Relaxed structures from a DFT study of As on Sb's site at the intrinsic stacking fault on (111) in AlSb (F-43m)

They can include metastable forms, forms that only their symmetry keeps from distorting, and reference structures, such as a clean host or a free molecule. Many lattices were held, and may come from another functional. Learned potentials proposed many of the starting structures, and made any amorphous part.

A periodic cell with the fault and a point defect at one site (96 Al, 1 As and 95 Sb atoms), relaxed in r2SCAN:
192
Lattice="13.1117 -7.5701 0 0 15.1401 0 0 0 28.5801" pbc="T T T"
Sb 6.562 -3.789 2.666
Sb 10.927 -3.785 2.664
Sb 0 -0.001 2.662
Sb 4.37 -0.001 2.664
Sb 8.741 0 2.658
Sb 2.184 3.785 2.664
Sb 6.549 3.781 2.667
Sb 10.926 3.785 2.664
Sb 0 7.577 2.667
Sb 4.37 7.569 2.658
Sb 8.741 7.569 2.664
Sb 2.185 11.355 2.664
Al 8.747 -5.051 3.567
Al 2.184 -1.262 3.558
Al 6.557 -1.263 3.553
Al 10.926 -1.26 3.553
Al 0 2.522 3.558
Al 4.364 2.519 3.568
Al 8.739 2.522 3.553
Al 2.185 6.31 3.553
Al 6.554 6.307 3.553
Al 10.927 6.309 3.557
Al 0 10.101 3.568
Al 4.372 10.092 3.553
Sb 8.754 -5.054 6.249
Sb 2.185 -1.262 6.236
Sb 6.558 -1.264 6.229
Sb 10.927 -1.259 6.229
Sb 0 2.522 6.236
Sb 4.358 2.516 6.249
Sb 8.738 2.522 6.23
Sb 2.185 6.311 6.23
Sb 6.553 6.306 6.229
Sb 10.928 6.308 6.236
Sb 0 10.107 6.249
Sb 4.374 10.091 6.229
Al 4.373 -2.525 7.12
Al 8.744 -2.524 7.124
Al 6.554 1.259 7.124
Al 10.925 1.265 7.124
Al 0 5.049 7.12
Al 4.368 5.046 7.124
Al 8.74 5.045 7.12
Al 2.187 8.834 7.124
Al 6.558 8.829 7.124
Al 10.942 -6.318 7.151
Al 2.17 1.252 7.151
Al 0.001 12.634 7.151
Sb 10.952 -6.323 9.836
Sb 4.373 -2.525 9.794
Sb 8.746 -2.524 9.799
Sb 2.162 1.247 9.837
Sb 6.554 1.259 9.799
Sb 10.924 1.265 9.799
Sb 0 5.048 9.794
Sb 4.367 5.047 9.799
Sb 8.74 5.046 9.793
Sb 2.187 8.834 9.799
Sb 6.558 8.828 9.799
Sb 0.001 12.645 9.837
Al 6.559 -3.787 10.689
Al 10.931 -3.787 10.695
Al 4.368 -0.003 10.696
Al 8.741 0 10.699
Al 2.182 3.783 10.696
Al 6.554 3.784 10.69
Al 10.926 3.789 10.696
Al 0 7.572 10.69
Al 4.371 7.57 10.699
Al 8.746 7.567 10.695
Al 2.187 11.359 10.695
Al 0.001 0 10.854
Sb 6.562 -3.789 13.376
Sb 10.951 -3.824 13.38
As 0.003 -0.001 13.383
Sb 4.326 -0.002 13.38
Sb 8.741 -0.001 13.386
Sb 2.162 3.747 13.38
Sb 6.551 3.782 13.376
Sb 10.948 3.824 13.38
Sb 0 7.576 13.376
Sb 4.371 7.571 13.386
Sb 8.788 7.568 13.38
Sb 2.165 11.394 13.38
Al 11.055 -6.383 14.225
Al 2.06 1.189 14.227
Al 0 12.761 14.227
Al 4.374 -2.526 14.272
Al 8.76 -2.543 14.275
Al 6.531 1.256 14.275
Al 10.933 1.286 14.275
Al 0 5.05 14.272
Al 4.353 5.028 14.275
Al 8.738 5.045 14.272
Al 6.582 8.825 14.275
Al 2.178 8.856 14.275
Sb 10.951 -6.322 16.924
Sb 2.165 1.249 16.926
Sb 0.001 12.642 16.926
Sb 4.377 -2.526 16.958
Sb 8.748 -2.528 16.961
Sb 6.552 1.259 16.961
Sb 10.928 1.267 16.961
Sb 4.367 5.044 16.961
Sb 8.738 5.044 16.958
Sb 0.001 5.052 16.958
Sb 2.185 8.838 16.961
Sb 6.563 8.829 16.961
Al 10.935 -3.799 17.839
Al 4.358 0 17.839
Al 2.18 3.773 17.839
Al 10.935 3.797 17.839
Al 8.757 7.571 17.839
Al 2.179 11.367 17.839
Al 6.561 -3.787 17.856
Al 0.002 0 17.876
Al 8.742 -0.001 17.852
Al 6.554 3.783 17.856
Al 0.001 7.574 17.856
Al 4.372 7.571 17.852
Sb 6.557 -3.785 20.531
Sb 10.929 -3.791 20.519
Sb 0.001 0 20.546
Sb 4.365 0.002 20.519
Sb 8.742 0 20.528
Sb 2.185 3.779 20.52
Sb 6.556 3.785 20.531
Sb 10.931 3.789 20.519
Sb 0.001 7.57 20.531
Sb 4.371 7.57 20.528
Sb 8.748 7.571 20.519
Sb 2.182 11.359 20.519
Al 8.744 -5.048 21.419
Al 2.188 -1.263 21.427
Al 6.553 -1.259 21.417
Al 10.927 -1.267 21.417
Al 0.001 2.525 21.427
Al 4.37 2.522 21.42
Al 8.746 2.525 21.417
Al 2.186 6.303 21.417
Al 6.561 6.311 21.417
Al 10.925 6.307 21.427
Al 0.001 10.096 21.42
Al 4.367 10.096 21.417
Sb 8.742 -5.047 24.097
Sb 2.187 -1.263 24.104
Sb 6.554 -1.261 24.096
Sb 10.927 -1.264 24.096
Sb 0 2.525 24.104
Sb 4.37 2.523 24.098
Sb 8.743 2.524 24.096
Sb 2.185 6.306 24.096
Sb 6.558 6.309 24.096
Sb 10.925 6.307 24.104
Sb 0 10.094 24.098
Sb 4.369 10.094 24.096
Al 10.926 -6.308 24.994
Al 4.372 -2.524 24.997
Al 8.741 -2.523 24.99
Al 2.186 1.262 24.995
Al 6.557 1.262 24.99
Al 10.927 1.261 24.99
Al 0 5.048 24.997
Al 4.372 5.047 24.99
Al 8.74 5.046 24.997
Al 2.185 8.831 24.99
Al 6.556 8.832 24.99
Al 0 12.616 24.995
Sb 10.926 -6.309 27.672
Sb 4.373 -2.525 27.676
Sb 8.741 -2.524 27.668
Sb 2.185 1.261 27.672
Sb 6.555 1.261 27.669
Sb 10.926 1.262 27.669
Sb 0 5.049 27.676
Sb 4.37 5.046 27.669
Sb 8.738 5.045 27.676
Sb 2.185 8.832 27.669
Sb 6.556 8.831 27.668
Sb 0 12.616 27.672
Al 6.559 -3.787 28.568
Al 10.926 -3.785 28.566
Al 0 0 28.564
Al 4.371 0 28.566
Al 8.741 0 28.561
Al 2.185 3.785 28.566
Al 6.552 3.783 28.568
Al 10.926 3.785 28.566
Al 0 7.574 28.568
Al 4.371 7.57 28.561
Al 8.741 7.57 28.566
Al 2.185 11.355 28.566

A periodic cell with the fault and a point defect at one site (96 Al, 1 As and 95 Sb atoms), relaxed in r2SCAN:
192
Lattice="13.1117 -7.5701 0 0 15.1401 0 0 0 28.5801" pbc="T T T"
Sb 6.558 -3.785 2.66
Sb 10.926 -3.784 2.654
Sb 0 0 2.659
Sb 4.371 0 2.658
Sb 8.742 0 2.66
Sb 2.186 3.786 2.658
Sb 6.558 3.786 2.654
Sb 10.926 3.785 2.66
Sb 0.001 7.571 2.66
Sb 4.371 7.572 2.66
Sb 8.741 7.57 2.66
Sb 2.186 11.354 2.654
Al 8.744 -5.047 3.554
Al 2.186 -1.263 3.55
Al 6.557 -1.261 3.553
Al 10.929 -1.262 3.554
Al -0.001 2.525 3.55
Al 4.373 2.525 3.55
Al 8.74 2.523 3.554
Al 2.186 6.309 3.553
Al 6.555 6.308 3.554
Al 10.927 6.309 3.553
Al 0.001 10.096 3.554
Al 4.371 10.096 3.554
Sb 8.745 -5.048 6.233
Sb 2.186 -1.262 6.229
Sb 6.556 -1.261 6.23
Sb 10.93 -1.263 6.233
Sb 0 2.524 6.229
Sb 4.372 2.524 6.229
Sb 8.738 2.522 6.233
Sb 2.186 6.308 6.23
Sb 6.553 6.307 6.233
Sb 10.927 6.309 6.23
Sb 0.001 10.097 6.233
Sb 4.371 10.097 6.233
Al 10.931 -6.31 7.129
Al 4.371 -2.519 7.13
Al 8.742 -2.523 7.122
Al 2.186 1.262 7.118
Al 6.553 1.26 7.13
Al 10.927 1.262 7.122
Al 0.005 5.045 7.13
Al 4.367 5.045 7.13
Al 8.742 5.047 7.122
Al 2.186 8.833 7.122
Al 6.557 8.832 7.122
Al 0.001 12.621 7.129
Sb 10.935 -6.312 9.808
Sb 4.37 -2.515 9.809
Sb 8.74 -2.523 9.797
Sb 2.185 1.262 9.796
Sb 6.547 1.258 9.808
Sb 10.927 1.261 9.798
Sb 0.007 5.041 9.809
Sb 4.364 5.041 9.808
Sb 8.742 5.047 9.797
Sb 2.185 8.83 9.797
Sb 6.556 8.832 9.798
Sb 0.001 12.626 9.808
Al 6.554 -3.784 10.697
Al 10.926 -3.784 10.695
Al 0.014 0.008 10.724
Al 4.357 0.008 10.724
Al 8.74 0.001 10.696
Al 2.186 3.769 10.724
Al 6.557 3.786 10.695
Al 10.929 3.786 10.697
Al 0 7.568 10.697
Al 4.371 7.568 10.696
Al 8.743 7.571 10.697
Al 2.186 11.354 10.695
Sb 6.553 -3.784 13.384
Sb 10.924 -3.784 13.38
Sb 0.023 0.013 13.421
Sb 4.347 0.013 13.421
Sb 8.738 0.001 13.384
Sb 2.185 3.758 13.421
Sb 6.558 3.786 13.38
Sb 10.929 3.786 13.384
Sb -0.001 7.566 13.384
Sb 4.371 7.566 13.384
Sb 8.743 7.571 13.384
Sb 2.185 11.352 13.38
Al 10.929 -6.306 14.284
Al 8.739 -2.523 14.281
Al 13.11 -2.528 14.284
Al 6.553 1.264 14.284
Al 10.926 1.261 14.283
Al 4.372 5.042 14.284
Al 8.742 5.047 14.281
Al 2.185 8.829 14.281
Al 6.555 8.831 14.283
Al 0.004 12.617 14.284
Al 4.366 12.617 14.284
Al 2.185 1.261 14.437
Sb 10.972 -6.306 16.968
Sb 4.346 -2.485 16.968
Sb 8.735 -2.52 16.967
As 2.186 1.261 16.965
Sb 6.51 1.264 16.968
Sb 10.926 1.261 16.969
Sb 0.021 5.006 16.968
Sb 4.35 5.006 16.968
Sb 8.747 5.05 16.967
Sb 2.185 8.825 16.967
Sb 6.556 8.831 16.969
Sb 0.025 12.655 16.968
Al 0.129 0.074 17.805
Al 4.243 0.074 17.806
Al 2.185 3.637 17.805
Al 6.537 -3.768 17.856
Al 10.924 -3.784 17.858
Al 8.717 0.008 17.856
Al 6.559 3.786 17.858
Al 10.946 3.802 17.856
Al 0.005 7.545 17.856
Al 4.365 7.545 17.856
Al 8.766 7.578 17.856
Al 2.185 11.352 17.858
Sb 10.928 -3.786 20.533
Sb 0.023 0.013 20.492
Sb 4.347 0.013 20.492
Sb 8.737 0.003 20.529
Sb 13.11 -0.005 20.53
Sb 2.185 3.758 20.492
Sb 6.554 3.784 20.533
Sb 10.931 3.786 20.529
Sb 4.372 7.565 20.529
Sb 8.744 7.573 20.529
Sb 2.185 11.356 20.533
Sb 6.551 11.356 20.53
Al 8.74 -5.043 21.422
Al 2.185 -1.257 21.422
Al 6.538 -1.252 21.394
Al 10.922 -1.263 21.422
Al 0.004 2.521 21.422
Al 4.366 2.521 21.422
Al 8.742 2.527 21.422
Al 2.185 6.288 21.394
Al 6.56 6.307 21.422
Al 10.944 6.319 21.394
Al 0.003 10.09 21.422
Al 4.368 10.09 21.422
Sb 8.739 -5.045 24.099
Sb 2.185 -1.26 24.099
Sb 6.546 -1.256 24.078
Sb 10.924 -1.261 24.099
Sb 0.001 2.523 24.099
Sb 4.37 2.523 24.099
Sb 8.743 2.525 24.098
Sb 2.185 6.297 24.078
Sb 6.558 6.309 24.099
Sb 10.936 6.314 24.078
Sb 0 10.091 24.099
Sb 4.37 10.091 24.099
Al 10.927 -6.308 24.988
Al 4.37 -2.523 24.988
Al 8.732 -2.518 24.981
Al 2.185 1.262 24.994
Al 6.556 1.262 24.988
Al 10.926 1.262 24.993
Al 0 5.047 24.988
Al 4.371 5.047 24.988
Al 8.75 5.052 24.981
Al 2.185 8.822 24.981
Al 6.556 8.832 24.993
Al 0 12.617 24.988
Sb 10.926 -6.309 27.666
Sb 4.372 -2.523 27.666
Sb 8.737 -2.521 27.661
Sb 2.186 1.262 27.67
Sb 6.557 1.262 27.666
Sb 10.927 1.262 27.67
Sb 0.001 5.048 27.666
Sb 4.371 5.048 27.666
Sb 8.746 5.049 27.661
Sb 2.186 8.827 27.661
Sb 6.556 8.832 27.67
Sb 0 12.617 27.666
Al 6.556 -3.784 28.562
Al 10.924 -3.783 28.555
Al 0 0 28.561
Al 4.372 0 28.561
Al 8.741 0 28.562
Al 2.186 3.786 28.561
Al 6.559 3.787 28.555
Al 10.927 3.786 28.562
Al 0.001 7.57 28.562
Al 4.371 7.57 28.562
Al 8.742 7.57 28.562
Al 2.186 11.353 28.555

A periodic cell with the fault and a point defect at one site (96 Al, 1 As and 95 Sb atoms), relaxed in r2SCAN:
192
Lattice="13.1117 -7.5701 0 0 15.1401 0 0 0 28.5801" pbc="T T T"
Al 10.934 -3.788 0
Al 6.551 3.782 0
Al 2.186 11.363 0
Sb 6.559 -3.785 2.663
Sb 10.94 -3.792 2.682
Sb 0.002 0.001 2.668
Sb 4.371 0.001 2.667
Sb 8.744 -0.002 2.662
Sb 2.186 3.784 2.667
Sb 6.544 3.778 2.682
Sb 10.925 3.784 2.662
Sb 0.002 7.572 2.663
Sb 4.371 7.573 2.662
Sb 8.74 7.569 2.663
Sb 2.186 11.37 2.682
Al 8.744 -5.048 3.557
Al 6.557 -1.262 3.554
Al 10.93 -1.262 3.557
Al 2.186 -1.243 3.583
Al 0.017 2.514 3.583
Al 4.356 2.514 3.582
Al 8.741 2.522 3.556
Al 2.187 6.309 3.554
Al 6.554 6.308 3.557
Al 10.927 6.308 3.554
Al 0 10.096 3.557
Al 4.372 10.096 3.557
Sb 8.742 -5.048 6.232
Sb 6.553 -1.26 6.229
Sb 10.928 -1.262 6.232
Sb 8.741 2.522 6.232
Sb 2.186 6.304 6.229
Sb 6.556 6.309 6.232
Sb 10.93 6.31 6.229
Sb 0 10.094 6.232
Sb 4.372 10.094 6.232
Sb 2.186 -1.232 6.269
Sb 0.027 2.508 6.269
Sb 4.345 2.509 6.269
Al 10.93 -6.305 7.122
Al 4.367 -2.522 7.122
Al 8.739 -2.521 7.116
Al 6.553 1.265 7.122
Al 10.927 1.262 7.125
Al -0.001 5.042 7.122
Al 4.373 5.042 7.122
Al 8.745 5.048 7.116
Al 2.186 8.828 7.116
Al 6.556 8.832 7.125
Al 0.005 12.618 7.122
Al 2.186 1.262 7.282
Sb 10.972 -6.31 9.795
Sb 4.349 -2.483 9.794
Sb 8.736 -2.521 9.79
As 2.186 1.262 9.798
Sb 6.51 1.261 9.794
Sb 10.926 1.261 9.801
Sb 0.024 5.008 9.795
Sb 4.347 5.008 9.794
Sb 8.746 5.05 9.79
Sb 2.185 8.826 9.79
Sb 6.556 8.832 9.801
Sb 0.022 12.657 9.795
Al 0.129 0.074 10.641
Al 4.243 0.074 10.641
Al 2.186 3.638 10.641
Al 6.539 -3.766 10.688
Al 10.925 -3.784 10.681
Al 8.716 0.005 10.688
Al 6.557 3.786 10.681
Al 10.944 3.804 10.688
Al 0.008 7.546 10.688
Al 4.363 7.546 10.688
Al 8.766 7.575 10.688
Al 2.185 11.353 10.681
Sb 0.022 0.013 13.34
Sb 4.346 0.013 13.341
Sb 2.185 3.758 13.34
Sb 6.55 -3.782 13.374
Sb 10.921 -3.783 13.368
Sb 8.735 0.002 13.374
Sb 6.559 3.787 13.368
Sb 10.93 3.788 13.374
Sb 0 7.564 13.374
Sb 4.369 7.564 13.374
Sb 8.745 7.572 13.374
Sb 2.184 11.35 13.368
Al 10.939 -6.309 14.257
Al 4.363 -2.512 14.257
Al 8.737 -2.522 14.273
Al 2.184 1.261 14.3
Al 6.541 1.261 14.257
Al 10.925 1.261 14.271
Al 0.006 5.035 14.257
Al 4.362 5.035 14.257
Al 8.743 5.048 14.273
Al 2.184 8.828 14.273
Al 6.555 8.832 14.271
Al 0.005 12.628 14.257
Sb 10.931 -6.311 16.949
Sb 4.37 -2.517 16.949
Sb 6.55 1.259 16.949
Sb 0.005 5.044 16.949
Sb 4.365 5.044 16.949
Sb 0 12.623 16.949
Sb 8.742 -2.524 16.96
Sb 2.185 1.262 16.981
Sb 10.926 1.262 16.959
Sb 8.739 5.046 16.96
Sb 2.185 8.833 16.96
Sb 6.555 8.832 16.96
Al 10.931 -3.787 17.848
Al 6.551 3.783 17.848
Al 2.185 11.361 17.848
Al 6.553 -3.782 17.852
Al 4.373 -0.001 17.862
Al 8.738 0.001 17.851
Al 2.185 3.788 17.862
Al 10.928 3.787 17.851
Al 0 7.567 17.852
Al 4.37 7.567 17.851
Al 8.744 7.571 17.851
Al 13.109 7.569 17.862
Sb 6.555 -3.784 20.53
Sb 10.927 -3.786 20.526
Sb 4.372 -0.001 20.538
Sb 8.74 0.001 20.529
Sb 2.185 3.787 20.538
Sb 6.554 3.785 20.526
Sb 10.927 3.786 20.529
Sb 0 7.569 20.53
Sb 4.37 7.569 20.529
Sb 8.742 7.571 20.529
Sb 13.11 7.569 20.538
Sb 2.185 11.357 20.526
Al 8.742 -5.046 21.422
Al 2.185 -1.263 21.427
Al 6.558 -1.263 21.43
Al 10.926 -1.262 21.422
Al -0.001 2.524 21.427
Al 4.371 2.524 21.427
Al 8.741 2.524 21.422
Al 2.185 6.311 21.43
Al 6.556 6.308 21.422
Al 10.924 6.307 21.43
Al 0.001 10.094 21.422
Al 4.369 10.094 21.422
Sb 8.742 -5.046 24.101
Sb 2.186 -1.262 24.105
Sb 6.559 -1.263 24.108
Sb 10.927 -1.262 24.101
Sb 0 2.524 24.105
Sb 4.372 2.524 24.105
Sb 8.741 2.524 24.101
Sb 2.186 6.311 24.109
Sb 6.556 6.308 24.101
Sb 10.925 6.307 24.109
Sb 0.001 10.094 24.101
Sb 4.371 10.094 24.101
Al 10.927 -6.308 24.999
Al 4.371 -2.523 24.999
Al 8.745 -2.525 25.001
Al 2.186 1.262 24.996
Al 6.557 1.262 24.999
Al 10.927 1.262 24.993
Al 0 5.047 24.999
Al 4.372 5.047 24.999
Al 8.738 5.045 25.001
Al 2.186 8.836 25.001
Al 6.556 8.832 24.993
Al 0.001 12.617 24.999
Sb 10.928 -6.309 27.677
Sb 4.372 -2.523 27.677
Sb 8.748 -2.527 27.68
Sb 2.186 1.262 27.674
Sb 6.556 1.262 27.677
Sb 10.927 1.262 27.671
Sb 0.001 5.047 27.677
Sb 4.371 5.047 27.677
Sb 8.736 5.043 27.68
Sb 2.186 8.839 27.68
Sb 6.557 8.832 27.671
Sb 0.001 12.617 27.677
Al 6.558 -3.785 28.566
Al 0.002 0.001 28.569
Al 4.371 0.001 28.569
Al 8.743 -0.001 28.566
Al 2.186 3.784 28.569
Al 10.926 3.785 28.566
Al 0.001 7.572 28.566
Al 4.371 7.572 28.566
Al 8.741 7.569 28.566

A periodic cell with the fault and a point defect at one site (96 Al, 1 As and 95 Sb atoms), relaxed in r2SCAN:
192
Lattice="13.1117 -7.5701 0 0 15.1401 0 0 0 28.5801" pbc="T T T"
Al 0 0.001 0.143
Sb 6.551 -3.782 2.658
Sb 10.949 -3.823 2.66
As 0 0.001 2.659
Sb 4.326 0 2.66
Sb 8.741 0.001 2.664
Sb 2.162 3.747 2.66
Sb 6.56 3.788 2.658
Sb 10.949 3.825 2.66
Sb 0 7.566 2.658
Sb 4.371 7.571 2.664
Sb 8.786 7.57 2.66
Sb 2.163 11.395 2.66
Al 8.741 -5.046 3.544
Al 6.532 -1.254 3.546
Al 10.933 -1.285 3.546
Al 2.058 -1.187 3.498
Al 0 2.377 3.498
Al 4.371 2.524 3.544
Al 8.759 2.541 3.546
Al 2.179 6.285 3.546
Al 6.58 6.316 3.546
Al 11.054 6.383 3.498
Al 0 10.094 3.544
Al 4.353 10.112 3.546
Sb 8.743 -5.047 6.221
Sb 6.552 -1.258 6.221
Sb 10.925 -1.265 6.221
Sb 2.162 -1.247 6.185
Sb 0 2.498 6.185
Sb 4.369 2.523 6.221
Sb 8.745 2.526 6.221
Sb 2.186 6.305 6.221
Sb 6.559 6.312 6.221
Sb 10.949 6.322 6.185
Sb 0 10.096 6.221
Sb 4.366 10.096 6.221
Al 10.93 -6.31 7.113
Al 4.353 -2.512 7.088
Al 8.738 -2.524 7.112
Al 2.182 1.26 7.113
Al 6.556 1.266 7.112
Al 10.929 1.26 7.112
Al 0 5.028 7.088
Al 4.374 5.046 7.112
Al 8.758 5.058 7.088
Al 2.182 8.831 7.112
Al 6.556 8.837 7.112
Al 0 12.622 7.113
Sb 10.927 -6.308 9.789
Sb 4.361 -2.517 9.771
Sb 8.739 -2.522 9.788
Sb 2.184 1.262 9.789
Sb 6.557 1.264 9.788
Sb 10.927 1.261 9.788
Sb 0 5.037 9.771
Sb 4.372 5.048 9.788
Sb 8.751 5.053 9.771
Sb 2.184 8.831 9.788
Sb 6.555 8.834 9.788
Sb 0 12.619 9.789
Al 6.548 -3.779 10.678
Al 10.926 -3.784 10.685
Al 0 0.001 10.69
Al 4.37 0.002 10.685
Al 8.741 0.001 10.687
Al 2.186 3.786 10.685
Al 6.564 3.791 10.678
Al 10.927 3.786 10.685
Al 0 7.562 10.678
Al 4.371 7.571 10.687
Al 8.741 7.572 10.685
Al 2.185 11.356 10.685
Sb 6.552 -3.782 13.369
Sb 10.926 -3.784 13.374
Sb 0 0.001 13.377
Sb 4.37 0 13.374
Sb 8.741 0.001 13.375
Sb 2.185 3.786 13.374
Sb 6.559 3.788 13.369
Sb 10.925 3.786 13.374
Sb 0 7.567 13.369
Sb 4.37 7.571 13.375
Sb 8.741 7.57 13.374
Sb 2.185 11.356 13.374
Al 10.925 -6.307 14.277
Al 4.37 -2.522 14.28
Al 8.739 -2.523 14.275
Al 2.185 1.263 14.277
Al 6.555 1.264 14.275
Al 10.928 1.261 14.275
Al -0.001 5.047 14.28
Al 4.372 5.047 14.275
Al 8.741 5.048 14.28
Al 2.183 8.832 14.275
Al 6.555 8.834 14.275
Al -0.001 12.617 14.277
Sb 10.926 -6.307 16.966
Sb 4.372 -2.523 16.969
Sb 8.741 -2.523 16.964
Sb 2.186 1.263 16.966
Sb 6.555 1.263 16.964
Sb 10.927 1.263 16.964
Sb 0 5.049 16.969
Sb 4.371 5.047 16.964
Sb 8.74 5.047 16.969
Sb 2.185 8.833 16.964
Sb 6.557 8.833 16.964
Sb 0 12.617 16.966
Al 6.559 -3.785 17.865
Al 10.926 -3.784 17.863
Al 0 0.001 17.861
Al 4.371 0.002 17.863
Al 8.741 0.001 17.859
Al 2.186 3.786 17.863
Al 6.554 3.785 17.865
Al 10.927 3.786 17.863
Al 0 7.574 17.865
Al 4.371 7.571 17.859
Al 8.741 7.572 17.863
Al 2.185 11.356 17.863
Sb 6.561 -3.788 20.543
Sb 10.927 -3.785 20.54
Sb 0 0.001 20.538
Sb 4.37 0 20.541
Sb 8.741 0.001 20.536
Sb 2.185 3.786 20.54
Sb 6.551 3.783 20.543
Sb 10.926 3.786 20.54
Sb 0 7.577 20.543
Sb 4.371 7.571 20.536
Sb 8.742 7.57 20.541
Sb 2.186 11.356 20.541
Al 8.747 -5.049 21.443
Al 2.185 -1.26 21.433
Al 6.557 -1.262 21.431
Al 10.927 -1.26 21.431
Al 0 2.523 21.433
Al 4.365 2.521 21.443
Al 8.74 2.524 21.431
Al 2.185 6.31 21.431
Al 6.555 6.308 21.431
Al 10.928 6.31 21.433
Al 0 10.101 21.443
Al 4.372 10.094 21.431
Sb 8.754 -5.053 24.125
Sb 2.185 -1.261 24.112
Sb 6.557 -1.263 24.108
Sb 10.927 -1.259 24.108
Sb 0 2.523 24.112
Sb 4.359 2.517 24.125
Sb 8.739 2.523 24.108
Sb 2.185 6.311 24.108
Sb 6.555 6.307 24.108
Sb 10.927 6.309 24.112
Sb 0 10.108 24.125
Sb 4.373 10.094 24.108
Al 10.942 -6.317 25.025
Al 4.372 -2.523 25
Al 8.744 -2.524 25.001
Al 2.17 1.253 25.025
Al 6.554 1.261 25.001
Al 10.926 1.265 25.001
Al 0 5.048 25
Al 4.369 5.046 25.001
Al 8.741 5.047 25
Al 2.186 8.835 25.001
Al 6.558 8.831 25.001
Al 0 12.635 25.025
Sb 10.952 -6.323 27.712
Sb 4.367 -2.521 27.676
Sb 8.742 -2.523 27.677
Sb 2.16 1.248 27.712
Sb 6.556 1.262 27.677
Sb 10.927 1.263 27.677
Sb 0 5.044 27.676
Sb 4.37 5.047 27.677
Sb 8.744 5.049 27.676
Sb 2.186 8.833 27.677
Sb 6.556 8.832 27.677
Sb 0 12.647 27.712
Al 6.553 -3.783 28.563
Al 10.925 -3.789 28.567
Al 4.368 0.004 28.567
Al 8.742 0.001 28.568
Al 2.187 3.781 28.567
Al 6.559 3.787 28.563
Al 10.932 3.787 28.567
Al 0 7.568 28.563
Al 4.371 7.571 28.568
Al 8.745 7.574 28.567
Al 2.181 11.357 28.567
